Relaxed structures from a DFT study of the reaction C2H5* → C2H5(g) (desorption of a radical) at a surface N adatom on otherwise H-covered GaN(0001)-2×2 with N adatoms

They can include metastable forms and reference structures, such as a clean host or a free molecule. Learned potentials proposed many of the starting structures, and made any amorphous part.

A slab (B3C2F9Ga48H19N51), relaxed in r2SCAN+rVV10 with the first 45 atoms held:
132
Lattice="11.0051 0 0 -5.5026 9.5307 0 0 0 27.5" pbc="T T F"
F 3.091 1.156 6
F 8.459 2.099 6
F -0.544 3.099 6
F -2.412 4.332 6
F 2.956 5.276 6
F 4.958 6.276 6
F 3.091 7.509 6
F -2.546 8.453 6
F -0.544 9.453 6
B 3.668 0 6.457
B -1.834 3.177 6.457
B 3.668 6.354 6.457
H 9.171 0 6.987
H 0.917 1.588 6.987
H 6.42 1.588 6.987
H 3.668 3.177 6.987
H 0.917 4.765 6.987
H 6.42 4.765 6.987
H -1.834 6.354 6.987
H -4.585 7.942 6.987
H 0.917 7.942 6.987
N 3.668 0 7.997
N 9.171 0 7.997
N 0.917 1.588 7.997
N 6.42 1.588 7.997
N -1.834 3.177 7.997
N 3.668 3.177 7.997
N 0.917 4.765 7.997
N 6.42 4.765 7.997
N -1.834 6.354 7.997
N 3.668 6.354 7.997
N -4.585 7.942 7.997
N 0.917 7.942 7.997
Ga 1.834 0 8.635
Ga 7.337 0 8.635
Ga -0.917 1.588 8.635
Ga 4.586 1.588 8.635
Ga 1.834 3.177 8.635
Ga 7.337 3.177 8.635
Ga -0.917 4.765 8.635
Ga 4.585 4.765 8.635
Ga -3.668 6.354 8.635
Ga 1.834 6.354 8.635
Ga -0.917 7.942 8.635
Ga 4.585 7.942 8.635
N 7.341 0.008 10.572
N 4.588 1.594 10.572
N 10.082 1.582 10.58
N 1.839 3.185 10.572
N 7.335 3.168 10.58
N -0.914 4.771 10.572
N 4.579 4.759 10.58
N 1.832 6.345 10.58
N -3.664 6.362 10.572
N -0.924 7.936 10.58
N 4.589 7.948 10.572
N -3.67 9.522 10.58
Ga 3.674 0.011 11.225
Ga 0.916 1.587 11.197
Ga 6.406 1.589 11.241
Ga -1.828 3.187 11.225
Ga 3.676 3.166 11.241
Ga 0.903 4.766 11.24
Ga 6.419 4.764 11.197
Ga -1.827 6.343 11.241
Ga 3.675 6.365 11.224
Ga 0.916 7.941 11.197
Ga 6.406 7.943 11.242
Ga 3.676 9.52 11.242
N 0.918 1.59 13.109
N 6.421 4.767 13.109
N 0.918 7.944 13.109
N 3.681 0.023 13.184
N 6.395 1.587 13.193
N -1.821 3.2 13.183
N 3.681 3.156 13.191
N 0.892 4.765 13.191
N -1.822 6.332 13.193
N 3.682 6.377 13.182
N 6.395 7.942 13.193
N 3.68 9.509 13.193
Ga 1.826 0.018 13.777
Ga -0.898 1.59 13.777
Ga 1.825 3.161 13.78
Ga 7.329 3.194 13.776
Ga 4.604 4.768 13.776
Ga 7.327 6.337 13.782
Ga 1.827 6.371 13.774
Ga -0.899 7.944 13.777
Ga 1.824 9.514 13.782
Ga 4.584 1.588 13.933
Ga -0.917 4.764 13.932
Ga 4.585 7.941 13.934
N 1.813 0.039 15.679
N -0.872 1.59 15.679
N 1.814 3.142 15.679
N 7.317 3.213 15.677
N 4.628 4.767 15.677
N 7.314 6.315 15.683
N 1.813 6.391 15.675
N -0.875 7.943 15.678
N 1.812 9.491 15.683
N 4.585 1.59 16.121
N -0.917 4.766 16.12
N 4.586 7.943 16.112
Ga 9.09 0.144 16.448
Ga 0.919 1.591 16.417
Ga 6.586 1.589 16.449
Ga 9.089 3.034 16.449
Ga 6.419 4.762 16.414
Ga 3.583 6.209 16.449
Ga -1.917 6.498 16.449
Ga -4.421 7.944 16.448
Ga 0.916 7.939 16.415
Ga -1.917 9.389 16.449
Ga 3.583 3.327 16.453
Ga 1.088 4.766 16.451
N 8.255 1.589 17.665
N 2.748 4.766 17.7
N -2.752 7.944 17.665
H 0.922 1.595 17.994
H 6.421 4.747 17.991
H 0.911 7.929 17.992
H 8.256 1.591 18.681
H -2.752 7.945 18.681
C 2.787 4.842 19.173
H 4.591 6.022 19.281
H 3.086 6.975 19.29
H 3.243 3.939 19.594
H 1.772 4.886 19.583
C 3.563 6.059 19.655
H 3.603 6.113 20.746
